Relaxed structures from a DFT study of interstitial He at the 1/2⟨110⟩ 60° dislocation in Ir (Fm-3m)

They can include metastable forms and reference structures, such as a clean host or a free molecule. Learned potentials proposed many of the starting structures, and made any amorphous part.

The defect in the perfect supercell (HeIr243), relaxed in PBEsol with the first 33 atoms held:
244
Lattice="21.1117 0 1.3543 11.7287 19.9043 1.3543 0 0 8.1259" pbc="T T T"
Ir 5.473 4.423 1.354
Ir 7.037 6.635 1.354
Ir 14.856 11.058 1.354
Ir 4.692 6.635 2.709
Ir 23.457 6.635 2.709
Ir 10.947 8.846 2.709
Ir 20.33 8.846 2.709
Ir 17.202 11.058 2.709
Ir 5.473 4.423 4.063
Ir 7.037 6.635 4.063
Ir 22.676 8.846 4.063
Ir 14.856 11.058 4.063
Ir 19.548 11.058 4.063
Ir 16.42 13.27 4.063
Ir 4.692 6.635 5.417
Ir 23.457 6.635 5.417
Ir 10.947 8.846 5.417
Ir 20.33 8.846 5.417
Ir 17.202 11.058 5.417
Ir 5.473 4.423 6.772
Ir 7.037 6.635 6.772
Ir 22.676 8.846 6.772
Ir 14.856 11.058 6.772
Ir 19.548 11.058 6.772
Ir 16.42 13.27 6.772
Ir 4.692 6.635 8.126
Ir 23.457 6.635 8.126
Ir 10.947 8.846 8.126
Ir 20.33 8.846 8.126
Ir 17.202 11.058 8.126
Ir 22.676 8.846 9.48
Ir 19.548 11.058 9.48
Ir 16.42 13.27 9.48
Ir 16.554 0.201 1.287
Ir 18.021 2.263 1.347
Ir 2.351 0.001 1.354
Ir 7.036 0.001 1.355
Ir 11.723 -0.001 1.352
Ir 3.912 2.213 1.354
Ir 8.6 2.213 1.355
Ir 13.291 2.218 1.353
Ir 10.164 4.424 1.355
Ir 14.854 4.437 1.353
Ir 11.727 6.637 1.354
Ir 16.42 6.642 1.353
Ir 8.602 8.844 1.354
Ir 13.291 8.849 1.354
Ir 10.166 11.056 1.354
Ir 11.73 13.269 1.355
Ir 13.293 15.48 1.355
Ir 26.443 17.501 2.643
Ir 0.014 0.003 2.711
Ir 4.695 0.001 2.707
Ir 9.376 0 2.71
Ir 18.787 0.006 2.714
Ir 1.568 2.213 2.707
Ir 6.257 2.212 2.709
Ir 10.942 2.215 2.71
Ir 15.634 2.236 2.715
Ir 20.342 2.223 2.708
Ir 3.13 4.424 2.708
Ir 7.819 4.424 2.709
Ir 12.508 4.43 2.711
Ir 17.208 4.439 2.708
Ir 21.898 4.428 2.708
Ir 9.382 6.635 2.709
Ir 14.073 6.64 2.708
Ir 18.769 6.641 2.708
Ir 6.256 8.844 2.708
Ir 15.637 8.849 2.708
Ir 25.022 8.845 2.708
Ir 21.885 11.047 2.709
Ir 7.82 11.052 2.708
Ir 12.511 11.058 2.709
Ir 26.585 11.051 2.708
Ir 9.386 13.262 2.711
Ir 14.075 13.269 2.709
Ir 18.763 13.268 2.709
Ir 23.445 13.253 2.706
Ir 28.151 13.256 2.708
Ir 24.985 15.43 2.701
Ir 10.952 15.477 2.71
Ir 15.638 15.481 2.709
Ir 20.323 15.479 2.708
Ir 29.713 15.473 2.707
Ir 12.518 17.692 2.71
Ir 17.201 17.692 2.709
Ir 21.881 17.691 2.707
Ir 31.284 17.694 2.707
Ir 13.982 0.065 2.756
He 27.395 18.78 3.324
Ir 2.358 0 4.062
Ir 7.037 0.001 4.064
Ir 11.708 -0.002 4.075
Ir 16.43 0.015 4.077
Ir 3.913 2.213 4.062
Ir 8.601 2.213 4.063
Ir 13.288 2.232 4.075
Ir 17.989 2.219 4.061
Ir 10.164 4.424 4.064
Ir 14.854 4.438 4.066
Ir 19.552 4.43 4.064
Ir 11.728 6.636 4.064
Ir 16.42 6.639 4.062
Ir 21.114 6.637 4.062
Ir 8.603 8.842 4.062
Ir 17.984 8.848 4.063
Ir 13.291 8.851 4.061
Ir 10.165 11.056 4.065
Ir 24.236 11.052 4.062
Ir 11.73 13.269 4.063
Ir 21.108 13.265 4.062
Ir 25.797 13.255 4.063
Ir 13.294 15.48 4.064
Ir 17.982 15.48 4.063
Ir 22.663 15.47 4.063
Ir 27.367 15.457 4.068
Ir 29.034 17.621 4.117
Ir 14.858 17.693 4.064
Ir 19.543 17.692 4.063
Ir 24.217 17.688 4.07
Ir 0.011 0.005 5.414
Ir 4.694 0.001 5.417
Ir 9.381 0 5.42
Ir 18.775 0.004 5.413
Ir 1.57 2.213 5.414
Ir 6.257 2.212 5.418
Ir 10.945 2.213 5.423
Ir 15.639 2.224 5.414
Ir 20.336 2.217 5.414
Ir 3.13 4.424 5.416
Ir 7.819 4.424 5.417
Ir 12.51 4.427 5.42
Ir 17.205 4.431 5.415
Ir 21.898 4.426 5.416
Ir 9.383 6.633 5.418
Ir 14.07 6.648 5.416
Ir 18.767 6.639 5.417
Ir 6.256 8.842 5.416
Ir 25.021 8.844 5.417
Ir 15.638 8.851 5.417
Ir 7.823 11.046 5.416
Ir 12.511 11.06 5.418
Ir 21.892 11.055 5.417
Ir 26.586 11.054 5.416
Ir 9.384 13.266 5.421
Ir 14.075 13.27 5.417
Ir 18.764 13.269 5.417
Ir 23.453 13.263 5.418
Ir 28.15 13.255 5.42
Ir 10.949 15.479 5.423
Ir 15.636 15.481 5.417
Ir 20.325 15.48 5.417
Ir 25.017 15.474 5.416
Ir 29.718 15.459 5.43
Ir 12.514 17.693 5.42
Ir 17.198 17.692 5.416
Ir 21.879 17.69 5.421
Ir 26.574 17.677 5.431
Ir 31.3 17.695 5.43
Ir 2.35 0.001 6.769
Ir 7.031 0 6.773
Ir 11.725 -0.001 6.778
Ir 16.42 0 6.764
Ir 3.912 2.212 6.771
Ir 8.598 2.212 6.772
Ir 13.293 2.217 6.778
Ir 17.992 2.224 6.762
Ir 10.164 4.425 6.773
Ir 14.857 4.436 6.768
Ir 19.552 4.43 6.768
Ir 11.727 6.642 6.773
Ir 16.419 6.641 6.769
Ir 21.113 6.637 6.771
Ir 8.602 8.843 6.772
Ir 13.292 8.85 6.772
Ir 17.984 8.849 6.771
Ir 10.168 11.051 6.773
Ir 24.238 11.054 6.77
Ir 11.729 13.267 6.773
Ir 21.108 13.267 6.771
Ir 25.801 13.261 6.769
Ir 13.294 15.481 6.772
Ir 17.98 15.48 6.771
Ir 22.669 15.476 6.769
Ir 27.365 15.47 6.769
Ir 14.863 17.693 6.774
Ir 19.536 17.693 6.771
Ir 24.229 17.689 6.768
Ir 28.928 17.694 6.777
Ir 25.807 19.902 6.776
Ir 0.013 0.002 8.125
Ir 4.691 0 8.126
Ir 9.376 0.002 8.127
Ir 18.804 0.007 8.109
Ir 1.571 2.214 8.125
Ir 6.255 2.212 8.126
Ir 10.944 2.214 8.125
Ir 20.345 2.223 8.121
Ir 15.632 2.253 8.108
Ir 3.13 4.425 8.126
Ir 7.818 4.424 8.126
Ir 12.507 4.429 8.127
Ir 17.207 4.441 8.121
Ir 21.898 4.428 8.125
Ir 9.382 6.634 8.126
Ir 14.073 6.641 8.125
Ir 18.769 6.641 8.125
Ir 6.256 8.844 8.125
Ir 15.638 8.849 8.125
Ir 25.022 8.844 8.125
Ir 7.821 11.052 8.125
Ir 12.511 11.059 8.126
Ir 21.892 11.056 8.125
Ir 26.586 11.052 8.124
Ir 9.386 13.263 8.127
Ir 14.075 13.269 8.125
Ir 18.763 13.268 8.125
Ir 23.453 13.263 8.123
Ir 28.148 13.258 8.123
Ir 10.95 15.479 8.126
Ir 15.637 15.481 8.127
Ir 20.323 15.48 8.124
Ir 25.013 15.469 8.116
Ir 29.713 15.476 8.132
Ir 12.517 17.692 8.126
Ir 17.201 17.692 8.127
Ir 21.883 17.689 8.123
Ir 26.585 17.692 8.118
Ir 31.282 17.694 8.132
Ir 19.56 4.441 9.478
Ir 21.119 6.646 9.48
Ir 17.983 8.848 9.48
Ir 24.235 11.051 9.48
Ir 21.107 13.264 9.479
Ir 25.798 13.252 9.476
Ir 27.374 15.442 9.464
Ir 17.982 15.48 9.479
Ir 22.661 15.469 9.475
Ir 14.856 17.693 9.48
Ir 19.542 17.693 9.478
Ir 24.2 17.685 9.463
Ir 28.928 17.695 9.501
Ir 25.806 19.902 9.501

The defect in the perfect supercell (HeIr243), relaxed in PBEsol with the first 30 atoms held:
244
Lattice="21.1117 0 1.3543 11.7287 19.9043 1.3543 0 0 8.1259" pbc="T T T"
Ir 5.473 4.423 1.354
Ir 7.037 6.635 1.354
Ir 14.856 11.058 1.354
Ir 4.692 6.635 2.709
Ir 23.457 6.635 2.709
Ir 20.33 8.846 2.709
Ir 17.202 11.058 2.709
Ir 5.473 4.423 4.063
Ir 7.037 6.635 4.063
Ir 22.676 8.846 4.063
Ir 14.856 11.058 4.063
Ir 19.548 11.058 4.063
Ir 16.42 13.27 4.063
Ir 4.692 6.635 5.417
Ir 23.457 6.635 5.417
Ir 20.33 8.846 5.417
Ir 17.202 11.058 5.417
Ir 5.473 4.423 6.772
Ir 7.037 6.635 6.772
Ir 22.676 8.846 6.772
Ir 14.856 11.058 6.772
Ir 19.548 11.058 6.772
Ir 16.42 13.27 6.772
Ir 4.692 6.635 8.126
Ir 23.457 6.635 8.126
Ir 20.33 8.846 8.126
Ir 17.202 11.058 8.126
Ir 22.676 8.846 9.48
Ir 19.548 11.058 9.48
Ir 16.42 13.27 9.48
Ir 7.033 0 1.347
Ir 11.675 0.004 1.317
Ir 16.475 0.027 1.278
Ir 8.596 2.214 1.348
Ir 13.276 2.245 1.32
Ir 10.162 4.426 1.349
Ir 14.855 4.426 1.347
Ir 11.728 6.636 1.348
Ir 2.351 0 1.354
Ir 3.912 2.212 1.353
Ir 17.99 2.219 1.355
Ir 16.42 6.634 1.353
Ir 8.602 8.843 1.354
Ir 13.293 8.847 1.352
Ir 10.166 11.055 1.354
Ir 11.73 13.268 1.355
Ir 13.294 15.478 1.355
Ir 13.858 0.065 2.601
Ir 0.018 0 2.713
Ir 4.693 0 2.706
Ir 9.367 0 2.7
Ir 18.795 0.002 2.703
Ir 1.571 2.214 2.708
Ir 6.255 2.212 2.705
Ir 10.935 2.219 2.7
Ir 15.642 2.202 2.7
Ir 20.343 2.219 2.706
Ir 3.13 4.425 2.708
Ir 7.818 4.425 2.706
Ir 12.508 4.43 2.701
Ir 17.206 4.425 2.706
Ir 21.898 4.427 2.708
Ir 9.382 6.636 2.705
Ir 14.075 6.636 2.706
Ir 18.767 6.635 2.708
Ir 6.256 8.845 2.708
Ir 10.947 8.846 2.706
Ir 15.639 8.847 2.707
Ir 25.022 8.846 2.708
Ir 7.82 11.056 2.708
Ir 12.512 11.056 2.708
Ir 21.893 11.056 2.708
Ir 26.586 11.055 2.708
Ir 9.385 13.265 2.709
Ir 14.075 13.268 2.709
Ir 18.764 13.268 2.708
Ir 23.456 13.266 2.706
Ir 28.151 13.261 2.708
Ir 10.951 15.478 2.71
Ir 15.639 15.48 2.709
Ir 20.328 15.479 2.707
Ir 25.015 15.476 2.708
Ir 29.715 15.476 2.711
Ir 12.516 17.691 2.71
Ir 17.201 17.691 2.707
Ir 21.88 17.689 2.7
Ir 26.574 17.677 2.695
Ir 31.285 17.691 2.712
Ir 2.356 -0.001 4.063
Ir 7.034 0 4.058
Ir 3.911 2.213 4.061
Ir 8.597 2.214 4.057
Ir 13.29 2.22 4.057
Ir 18.018 2.246 4.062
Ir 10.162 4.426 4.058
Ir 14.856 4.423 4.059
Ir 19.557 4.431 4.064
Ir 11.728 6.636 4.058
Ir 16.42 6.636 4.061
Ir 21.116 6.64 4.062
Ir 8.601 8.845 4.061
Ir 13.293 8.847 4.06
Ir 17.984 8.847 4.062
Ir 10.166 11.056 4.062
Ir 24.238 11.054 4.063
Ir 11.73 13.268 4.063
Ir 21.108 13.264 4.062
Ir 25.802 13.261 4.061
Ir 13.294 15.479 4.063
Ir 17.982 15.479 4.061
Ir 22.667 15.472 4.06
Ir 27.37 15.474 4.06
Ir 14.859 17.691 4.063
Ir 19.542 17.69 4.059
Ir 24.223 17.68 4.058
Ir 28.951 17.679 4.065
Ir 16.613 0.064 4.192
He 27.115 19.325 4.493
Ir 0.02 0.001 5.426
Ir 4.691 0 5.413
Ir 9.37 -0.001 5.411
Ir 18.82 0.004 5.445
Ir 1.572 2.212 5.418
Ir 6.254 2.213 5.413
Ir 10.939 2.215 5.409
Ir 15.637 2.22 5.411
Ir 20.347 2.22 5.422
Ir 3.129 4.425 5.417
Ir 7.817 4.425 5.415
Ir 12.508 4.428 5.409
Ir 17.207 4.431 5.417
Ir 21.898 4.427 5.416
Ir 9.382 6.636 5.414
Ir 14.073 6.637 5.413
Ir 18.769 6.639 5.416
Ir 6.255 8.845 5.417
Ir 10.947 8.848 5.413
Ir 15.639 8.847 5.416
Ir 25.022 8.845 5.417
Ir 7.821 11.054 5.417
Ir 12.511 11.057 5.416
Ir 21.891 11.052 5.417
Ir 26.585 11.054 5.417
Ir 9.386 13.265 5.417
Ir 14.075 13.268 5.417
Ir 18.764 13.268 5.417
Ir 23.454 13.263 5.416
Ir 28.151 13.26 5.418
Ir 10.95 15.478 5.42
Ir 15.638 15.48 5.417
Ir 20.325 15.478 5.415
Ir 25.002 15.455 5.416
Ir 29.717 15.476 5.42
Ir 12.518 17.69 5.418
Ir 17.201 17.691 5.415
Ir 21.883 17.688 5.415
Ir 31.284 17.688 5.419
Ir 23.423 19.902 5.42
Ir 26.545 17.559 5.485
Ir 25.808 19.892 6.742
Ir 2.363 -0.001 6.775
Ir 7.021 -0.001 6.763
Ir 11.716 -0.002 6.753
Ir 3.914 2.213 6.77
Ir 8.595 2.212 6.764
Ir 13.292 2.217 6.752
Ir 17.994 2.223 6.775
Ir 10.164 4.428 6.765
Ir 14.859 4.427 6.764
Ir 19.552 4.428 6.772
Ir 11.726 6.643 6.764
Ir 16.42 6.636 6.769
Ir 21.113 6.636 6.772
Ir 8.601 8.846 6.769
Ir 13.293 8.846 6.769
Ir 17.984 8.847 6.771
Ir 10.166 11.055 6.771
Ir 24.238 11.055 6.771
Ir 11.73 13.267 6.772
Ir 21.11 13.266 6.771
Ir 25.802 13.261 6.773
Ir 13.295 15.479 6.772
Ir 17.983 15.48 6.771
Ir 22.668 15.473 6.771
Ir 27.377 15.455 6.788
Ir 14.859 17.691 6.771
Ir 19.542 17.691 6.769
Ir 24.229 17.689 6.769
Ir 28.942 17.677 6.782
Ir 0.018 0.001 8.124
Ir 4.693 -0.001 8.126
Ir 9.366 0 8.11
Ir 14.071 0.002 8.094
Ir 18.796 0.001 8.129
Ir 1.571 2.213 8.125
Ir 6.255 2.212 8.122
Ir 10.935 2.218 8.108
Ir 15.64 2.218 8.122
Ir 20.341 2.216 8.126
Ir 3.129 4.424 8.125
Ir 7.817 4.424 8.123
Ir 12.505 4.431 8.113
Ir 17.204 4.43 8.125
Ir 21.897 4.425 8.126
Ir 9.382 6.636 8.122
Ir 14.074 6.636 8.123
Ir 18.767 6.637 8.125
Ir 6.256 8.844 8.125
Ir 10.947 8.847 8.125
Ir 15.638 8.848 8.125
Ir 25.022 8.845 8.126
Ir 7.822 11.049 8.127
Ir 12.511 11.057 8.125
Ir 21.893 11.057 8.126
Ir 26.587 11.054 8.127
Ir 9.385 13.263 8.129
Ir 14.074 13.268 8.126
Ir 18.764 13.268 8.125
Ir 23.456 13.266 8.126
Ir 28.15 13.263 8.128
Ir 10.948 15.478 8.126
Ir 15.637 15.48 8.125
Ir 20.326 15.479 8.124
Ir 25.016 15.474 8.128
Ir 29.719 15.47 8.131
Ir 12.516 17.69 8.129
Ir 17.2 17.691 8.124
Ir 21.886 17.688 8.121
Ir 26.585 17.692 8.129
Ir 31.29 17.688 8.131
Ir 28.155 19.901 8.142
Ir 19.553 4.428 9.478
Ir 21.114 6.638 9.48
Ir 17.984 8.847 9.48
Ir 24.239 11.055 9.48
Ir 21.109 13.267 9.479
Ir 25.802 13.265 9.48
Ir 17.982 15.479 9.479
Ir 22.67 15.478 9.477
Ir 27.369 15.471 9.485
Ir 14.858 17.691 9.481
Ir 19.54 17.691 9.476
Ir 24.233 17.688 9.476
Ir 28.932 17.687 9.491
